Relaxed structures: Pnma SrV2O6(100) on Fm-3m PbS(111)

2 cells of SrV2O6(100) on 6 of PbS(111), with [010] along [1-21]; the film is strained by +0.6% and −0.1% in the plane and +0.1% along its normal. The learned potential PET-MAD placed the film on the substrate, for up to three pairs of terminations. DFT then relaxed up to 6 Å on each side of the interface, with the rest of the substrate held and the rest of the film rigid, and the same atoms of each slab alone.

The interface (96 O, 42 Pb, 42 S, 16 Sr and 32 V atoms), relaxed in r2SCAN+rVV10:
228
Lattice="0 7.2804 0 -12.6099 0 0 0 0 60.48" pbc="T T F"
Pb -10.504 6.238 6.598
Pb -6.301 6.238 6.598
Pb -2.098 6.238 6.598
S -12.608 5.035 7.909
S -8.405 5.035 7.909
S -4.202 5.035 7.909
S -10.513 1.086 8.117
S -6.309 1.086 8.117
S -2.106 1.086 8.117
Pb -8.41 0.047 9.75
Pb -4.207 0.047 9.75
Pb -0.003 0.047 9.75
Pb -10.504 3.638 9.755
Pb -6.3 3.638 9.755
Pb -2.097 3.638 9.755
S -8.405 2.513 11.423
S -4.202 2.513 11.423
S 0.001 2.513 11.423
S -10.509 5.988 11.518
S -6.306 5.988 11.518
S -2.103 5.988 11.518
Pb -10.508 1.213 13.202
Pb -6.305 1.213 13.202
Pb -2.102 1.213 13.202
Pb -8.407 4.854 13.202
Pb -4.203 4.854 13.202
Pb 0 4.854 13.202
S -8.407 0 14.918
S -4.203 0 14.918
S 0 0 14.918
S -10.508 3.64 14.918
S -6.305 3.64 14.918
S -2.102 3.64 14.918
Pb -8.407 2.427 16.634
Pb -4.203 2.427 16.634
Pb 0 2.427 16.634
Pb -10.508 6.067 16.634
Pb -6.305 6.067 16.634
Pb -2.102 6.067 16.634
S -10.508 1.213 18.35
S -6.305 1.213 18.35
S -2.102 1.213 18.35
S -8.407 4.854 18.35
S -4.203 4.854 18.35
S 0 4.854 18.35
Pb -8.407 0 20.066
Pb -4.203 0 20.066
Pb 0 0 20.066
Pb -10.508 3.64 20.066
Pb -6.305 3.64 20.066
Pb -2.102 3.64 20.066
S -8.407 2.427 21.782
S -4.203 2.427 21.782
S 0 2.427 21.782
S -10.508 6.067 21.782
S -6.305 6.067 21.782
S -2.102 6.067 21.782
Pb -10.508 1.213 23.498
Pb -6.305 1.213 23.498
Pb -2.102 1.213 23.498
Pb -8.407 4.854 23.498
Pb -4.203 4.854 23.498
Pb 0 4.854 23.498
S -6.304 3.727 25.136
S -2.103 3.717 25.145
S -10.512 3.722 25.152
S -12.608 7.171 25.208
S -8.422 7.229 25.22
S -4.19 7.234 25.206
Pb -0.001 2.329 26.899
Pb -4.217 2.384 26.948
Pb -10.481 6.094 26.905
Pb -6.315 6.074 26.948
Pb -2.142 6.084 26.893
Pb -8.408 2.397 26.959
S -2.111 1.326 28.531
S -10.51 1.357 28.535
S -0.02 4.649 28.527
S -6.308 1.335 28.567
S -4.241 4.747 28.674
S -8.352 4.758 28.663
Pb -6.307 3.545 30.032
Pb -2.027 3.515 30.021
Pb -10.631 3.557 30.042
O -12.549 2.231 31.336
O -12.48 5.701 31.373
V -0.228 2.118 32.934
V -0.221 5.761 32.926
O -1.879 2.156 33.18
O -1.884 5.737 33.169
O -12.419 0.315 33.292
O -12.381 3.933 33.327
O -4.947 2.132 33.976
O -4.953 5.752 33.98
Sr -3.181 0.297 34.361
Sr -3.174 3.954 34.426
O -11.806 2.118 34.707
O -11.791 5.771 34.706
O -7.442 2.128 35.008
O -7.447 5.753 35.012
V -12.114 0.302 35.233
V -12.107 3.947 35.237
V -5.856 2.121 35.373
V -5.861 5.761 35.376
O -5.538 0.301 35.873
O -0.975 0.3 35.877
O -5.53 3.94 35.884
O -0.961 3.952 35.903
O -3.262 2.114 36.145
O -3.264 5.787 36.147
O -10.952 0.31 36.484
O -10.925 3.938 36.47
Sr -9.303 2.116 36.717
Sr -9.314 5.762 36.707
O -5.809 2.118 37.448
O -5.804 5.76 37.449
O -7.868 0.291 37.546
O -7.87 3.94 37.546
V -6.237 0.297 37.826
V -3.027 2.134 37.793
V -6.239 3.938 37.826
V -3.028 5.778 37.795
O -3.528 0.318 38.115
O -1.41 2.125 38.122
O -3.519 3.957 38.107
O -1.411 5.773 38.124
O -10.677 2.162 38.795
O -10.677 5.802 38.795
Sr -12.489 0.309 39.072
Sr -12.489 3.95 39.072
O -6.02 0.287 39.476
O -6.02 3.928 39.476
O -3.839 2.143 39.666
O -3.839 5.783 39.666
O -8.287 2.032 39.885
O -8.287 5.672 39.885
V -3.54 0.339 40.15
V -3.54 3.979 40.15
V -9.843 2.159 40.27
V -9.843 5.799 40.27
O -1.983 0.212 40.533
O -1.983 3.852 40.533
O -10.145 0.323 40.754
O -10.145 3.963 40.754
O -12.332 2.103 40.941
O -12.332 5.743 40.941
Sr -6.183 2.132 41.344
Sr -6.183 5.772 41.344
O -4.372 0.342 41.626
O -4.372 3.982 41.626
O -7.76 0.268 42.338
O -9.837 2.147 42.315
O -7.76 3.908 42.338
O -9.837 5.788 42.315
V -12.572 2.099 42.596
V -12.572 5.74 42.596
V -9.37 0.345 42.658
V -9.37 3.985 42.658
O -12.102 0.296 42.941
O -1.572 2.182 42.914
O -12.102 3.936 42.941
O -1.572 5.822 42.914
O -4.96 2.102 43.63
O -4.96 5.742 43.63
Sr -3.149 0.312 43.906
Sr -3.149 3.953 43.906
O -9.607 0.339 44.314
O -9.607 3.98 44.314
O -11.796 2.12 44.501
O -11.796 5.76 44.501
O -7.353 2.235 44.714
O -7.353 5.875 44.714
V -12.098 0.282 44.986
V -12.098 3.923 44.986
V -5.798 2.101 45.102
V -5.798 5.741 45.102
O -1.043 0.418 45.371
O -1.043 4.058 45.371
O -5.494 0.3 45.587
O -5.494 3.94 45.587
O -3.3 2.161 45.776
O -3.3 5.801 45.776
Sr -9.455 2.133 46.185
Sr -9.455 5.773 46.185
O -11.265 0.281 46.461
O -11.265 3.921 46.461
O -7.932 0.314 47.138
O -5.837 2.123 47.124
O -7.932 3.954 47.138
O -5.837 5.763 47.124
V -3.025 2.148 47.422
V -3.025 5.788 47.422
V -6.313 0.304 47.452
V -6.313 3.944 47.452
O -1.399 2.152 47.683
O -1.399 5.792 47.683
O -3.456 0.327 47.781
O -3.456 3.967 47.781
Sr -12.535 0.322 48.631
Sr -12.535 3.962 48.631
O -10.925 2.137 48.677
O -10.925 5.778 48.677
O -6.047 0.312 49.079
O -6.047 3.952 49.079
O -3.754 2.146 49.322
O -3.754 5.786 49.322
O -8.318 2.137 49.386
O -8.318 5.777 49.386
V -3.444 0.326 49.85
V -3.444 3.966 49.85
V -9.808 2.135 49.988
V -9.808 5.776 49.988
O -1.859 0.329 50.231
O -1.859 3.969 50.231
O -10.176 0.317 50.458
O -10.176 3.957 50.458
Sr -6.186 2.137 50.912
Sr -6.186 5.777 50.912
O -4.362 0.326 51.231
O -4.362 3.966 51.231
O -9.579 2.137 51.901
O -9.579 5.777 51.901
O -7.464 0.319 52.008
O -7.464 3.959 52.008
V -9.125 0.317 52.324
V -9.125 3.957 52.324
O -9.369 0.319 53.876
O -9.369 3.959 53.876

The strained slab of Pnma SrV2O6(100) alone (96 O, 16 Sr and 32 V atoms), relaxed in r2SCAN+rVV10:
144
Lattice="0 7.2804 0 -12.6099 0 0 0 0 35.84" pbc="T T F"
O -12.564 2.13 6.671
O -12.56 5.77 6.672
V -0.209 2.13 8.223
V -0.209 5.77 8.224
O -1.871 2.13 8.541
O -1.871 5.77 8.539
O -12.366 0.31 8.648
O -12.367 3.949 8.648
O -4.977 2.125 9.309
O -4.977 5.765 9.309
Sr -3.159 0.31 9.624
Sr -3.159 3.95 9.624
O -11.764 2.13 10.089
O -11.767 5.77 10.086
O -7.473 2.123 10.325
O -7.473 5.764 10.324
V -12.141 0.308 10.561
V -12.141 3.949 10.561
V -5.888 2.124 10.692
V -5.888 5.764 10.692
O -5.577 0.304 11.22
O -1.017 0.311 11.174
O -5.577 3.944 11.22
O -1.017 3.95 11.174
O -3.286 2.136 11.458
O -3.287 5.776 11.459
O -11.017 0.308 11.867
Sr -9.411 2.126 11.923
O -11.017 3.953 11.867
Sr -9.404 5.766 11.931
O -5.864 2.122 12.77
O -5.87 5.763 12.77
O -7.932 0.303 12.868
O -7.932 3.936 12.868
V -6.304 0.303 13.122
V -3.032 2.143 13.089
V -6.304 3.942 13.122
V -3.031 5.783 13.09
O -3.513 0.323 13.416
O -1.415 2.134 13.406
O -3.513 3.963 13.416
O -1.414 5.774 13.406
O -10.688 2.166 14.088
O -10.688 5.806 14.088
Sr -12.499 0.313 14.365
Sr -12.499 3.954 14.365
O -6.03 0.291 14.77
O -6.03 3.932 14.77
O -3.85 2.147 14.959
O -3.85 5.787 14.959
O -8.298 2.036 15.178
O -8.298 5.676 15.178
V -3.55 0.343 15.443
V -3.55 3.983 15.443
V -9.854 2.163 15.563
V -9.854 5.803 15.563
O -1.994 0.216 15.826
O -1.994 3.856 15.826
O -10.156 0.327 16.047
O -10.156 3.967 16.047
O -12.343 2.107 16.234
O -12.343 5.747 16.234
Sr -6.194 2.136 16.638
Sr -6.194 5.776 16.638
O -4.383 0.346 16.919
O -4.383 3.986 16.919
O -7.77 0.272 17.631
O -9.848 2.151 17.609
O -7.77 3.912 17.631
O -9.848 5.792 17.609
V -12.582 2.103 17.89
V -12.582 5.744 17.89
V -9.381 0.349 17.951
V -9.381 3.989 17.951
O -12.113 0.3 18.235
O -1.583 2.186 18.207
O -12.113 3.94 18.235
O -1.583 5.826 18.207
O -4.971 2.106 18.923
O -4.971 5.746 18.923
Sr -3.16 0.317 19.199
Sr -3.16 3.957 19.199
O -9.618 0.344 19.608
O -9.618 3.984 19.608
O -11.806 2.124 19.794
O -11.806 5.764 19.794
O -7.363 2.239 20.008
O -7.363 5.879 20.008
V -12.109 0.286 20.279
V -12.109 3.927 20.279
V -5.809 2.105 20.395
V -5.809 5.745 20.395
O -1.054 0.422 20.664
O -1.054 4.062 20.664
O -5.505 0.304 20.88
O -5.505 3.944 20.88
O -3.31 2.165 21.069
O -3.31 5.805 21.069
Sr -9.465 2.137 21.478
Sr -9.465 5.777 21.478
O -11.276 0.285 21.754
O -11.276 3.925 21.754
O -7.943 0.318 22.431
O -5.848 2.127 22.417
O -7.943 3.958 22.431
O -5.848 5.767 22.417
V -6.324 0.308 22.745
V -3.036 2.152 22.715
V -6.324 3.949 22.745
V -3.036 5.792 22.715
O -1.41 2.156 22.976
O -1.41 5.796 22.976
O -3.466 0.331 23.074
O -3.466 3.971 23.074
Sr -12.546 0.326 23.924
Sr -12.546 3.966 23.924
O -10.935 2.142 23.97
O -10.935 5.782 23.97
O -6.057 0.316 24.372
O -6.057 3.956 24.372
O -3.765 2.15 24.615
O -3.765 5.79 24.615
O -8.329 2.141 24.679
O -8.329 5.781 24.679
V -3.455 0.33 25.143
V -3.455 3.97 25.143
V -9.818 2.14 25.281
V -9.818 5.78 25.281
O -1.87 0.333 25.524
O -1.87 3.973 25.524
O -10.187 0.321 25.751
O -10.187 3.961 25.751
Sr -6.197 2.141 26.205
Sr -6.197 5.782 26.205
O -4.373 0.33 26.524
O -4.373 3.97 26.524
O -9.59 2.141 27.194
O -9.59 5.782 27.194
O -7.474 0.323 27.302
O -7.474 3.963 27.302
V -9.136 0.321 27.617
V -9.136 3.962 27.617
O -9.38 0.323 29.169
O -9.38 3.963 29.169
